Relaxed crystal structures

CoNiSb6 (C2/m), relaxed in r2SCAN:
{"group": "C2/m", "cell": {"a": 12.863, "b": 9.122, "c": 9.12, "beta": 134.83}, "sites": [["Co", "4e", 0.25, 0.25, 0], ["Ni", "4f", 0.25, 0.25, 0.5], ["Sb", "4i", 0.1619, 0, 0.3207], ["Sb", "4i", 0.1671, 0, 0.0092], ["Sb", "8j", 0.0024, 0.3415, 0.8378], ["Sb", "8j", 0.1586, 0.1647, 0.6614]]}

Co2Ni13 (P-1), relaxed in PBEsol:
{"group": "P-1", "cell": {"a": 4.242, "b": 5.997, "c": 6.475, "alpha": 107.86, "beta": 96.31, "gamma": 90.03}, "sites": [["Co", "2i", 0.0663, 0.1329, 0.4022], ["Ni", "1a", 0, 0, 0], ["Ni", "2i", 0.1327, 0.2659, 0.7997], ["Ni", "2i", 0.2004, 0.3994, 0.2003], ["Ni", "2i", 0.2648, 0.5335, 0.5999], ["Ni", "2i", 0.3338, 0.6668, 0.9994], ["Ni", "2i", 0.3995, 0.8008, 0.4006], ["Ni", "2i", 0.4667, 0.9335, 0.7992]]}

HoNiSb2 (P4/nmm), relaxed in PBEsol:
{"group": "P4/nmm", "origin": 2, "cell": {"a": 4.293, "c": 9.168}, "sites": [["Ho", "2c", 0.25, 0.25, 0.2366], ["Ni", "2a", 0.75, 0.25, 0], ["Sb", "2b", 0.75, 0.25, 0.5], ["Sb", "2c", 0.25, 0.25, 0.8549]]}

CoNi3Si4 (Pm), relaxed in PBEsol:
{"group": "Pm", "cell": {"a": 5.129, "b": 3.248, "c": 5.623, "beta": 90.15}, "sites": [["Co", "1a", 0, 0, 0], ["Ni", "1a", 0.4985, 0, 0.1212], ["Ni", "1b", 0.015, 0.5, 0.6193], ["Ni", "1b", 0.5141, 0.5, 0.5001], ["Si", "1a", 0.3235, 0, 0.7328], ["Si", "1a", 0.8301, 0, 0.385], ["Si", "1b", 0.1834, 0.5, 0.2263], ["Si", "1b", 0.6966, 0.5, 0.8938]]}

Co4Ni3 (R-3m), relaxed in r2SCAN:
{"group": "R-3m", "cell": {"a": 2.457, "c": 42.615}, "sites": [["Ni", "3a", 0, 0, 0], ["Co", "6c", 0, 0, 0.1433], ["Co", "6c", 0, 0, 0.2856], ["Ni", "6c", 0, 0, 0.4286]]}

Co4Ni3 (I4/mmm), relaxed in r2SCAN:
{"group": "I4/mmm", "cell": {"a": 2.448, "c": 24.964}, "sites": [["Ni", "2a", 0, 0, 0], ["Ni", "4e", 0, 0, 0.1435], ["Co", "4e", 0, 0, 0.2852], ["Co", "4e", 0, 0, 0.4283]]}

Co4Ni3 (P63/m), relaxed in PBEsol:
{"group": "P6_3/m", "cell": {"a": 6.504, "c": 3.967}, "sites": [["Co", "2c", "1/3", "2/3", 0.25], ["Co", "6h", 0.4775, 0.0947, 0.25], ["Ni", "6h", 0.0469, 0.8088, 0.25]]}
